Relaxed crystal structures

CaGeH (R-3m), relaxed in r2SCAN:
{"group": "R-3m", "cell": {"a": 3.954, "c": 24.209}, "sites": [["Ca", "6c", 0, 0, 0.1035], ["Ge", "6c", 0, 0, 0.3548], ["H", "6c", 0, 0, 0.1987]]}

CaAlSiH (P4/nmm), relaxed in r2SCAN:
{"group": "P4/nmm", "origin": 2, "cell": {"a": 4, "c": 8.486}, "sites": [["Ca", "2c", 0.25, 0.25, 0.136], ["Al", "2b", 0.75, 0.25, 0.5], ["Si", "2c", 0.25, 0.25, 0.6827], ["H", "2a", 0.75, 0.25, 0]]}

CaBeSiH (P4/nmm), relaxed in r2SCAN:
{"group": "P4/nmm", "origin": 2, "cell": {"a": 3.858, "c": 7.76}, "sites": [["Ca", "2c", 0.25, 0.25, 0.1565], ["Be", "2b", 0.75, 0.25, 0.5], ["Si", "2c", 0.25, 0.25, 0.6595], ["H", "2a", 0.75, 0.25, 0]]}

Ca2AlSi3H2 (P-4m2), relaxed in r2SCAN:
{"group": "P-4m2", "cell": {"a": 4.093, "c": 7.939}, "sites": [["H", "1a", 0, 0, 0], ["H", "1b", 0.5, 0.5, 0], ["Al", "1c", 0.5, 0.5, 0.5], ["Si", "1d", 0, 0, 0.5], ["Ca", "2g", 0, 0.5, 0.1368], ["Si", "2g", 0, 0.5, 0.678]]}

Ca2CoH4 (I4/mmm), relaxed in r2SCAN:
{"group": "I4/mmm", "cell": {"a": 3.463, "c": 14.669}, "sites": [["Ca", "4e", 0, 0, 0.38], ["Co", "2a", 0, 0, 0], ["H", "4c", 0, 0.5, 0], ["H", "4e", 0, 0, 0.1129]]}

Ca2CuH5 (I4mm), relaxed in r2SCAN:
{"group": "I4mm", "cell": {"a": 3.589, "c": 13.163}, "sites": [["Ca", "2a", 0, 0, 0.366], ["Ca", "2a", 0, 0, 0.6639], ["Cu", "2a", 0, 0, 0.0189], ["H", "4b", 0, 0.5, 0.9939], ["H", "4b", 0, 0.5, 0.2703], ["H", "2a", 0, 0, 0.1411]]}

CaGaSiH (P4/nmm), relaxed in r2SCAN:
{"group": "P4/nmm", "origin": 2, "cell": {"a": 4.044, "c": 8.262}, "sites": [["Ca", "2c", 0.25, 0.25, 0.1347], ["Ga", "2b", 0.75, 0.25, 0.5], ["Si", "2c", 0.25, 0.25, 0.6867], ["H", "2a", 0.75, 0.25, 0]]}

CaAlSiH (P4/nmm), relaxed in PBEsol:
{"group": "P4/nmm", "origin": 2, "cell": {"a": 4.018, "c": 7.969}, "sites": [["Ca", "2c", 0.25, 0.25, 0.1354], ["Al", "2b", 0.75, 0.25, 0.5], ["Si", "2c", 0.25, 0.25, 0.6948], ["H", "2a", 0.75, 0.25, 0]]}

CaLa2InH (P4/mmm), relaxed in r2SCAN:
{"group": "P4/mmm", "cell": {"a": 5.031, "c": 5.194}, "sites": [["In", "1a", 0, 0, 0], ["Ca", "1c", 0.5, 0.5, 0], ["La", "2e", 0, 0.5, 0.5], ["H", "1d", 0.5, 0.5, 0.5]]}
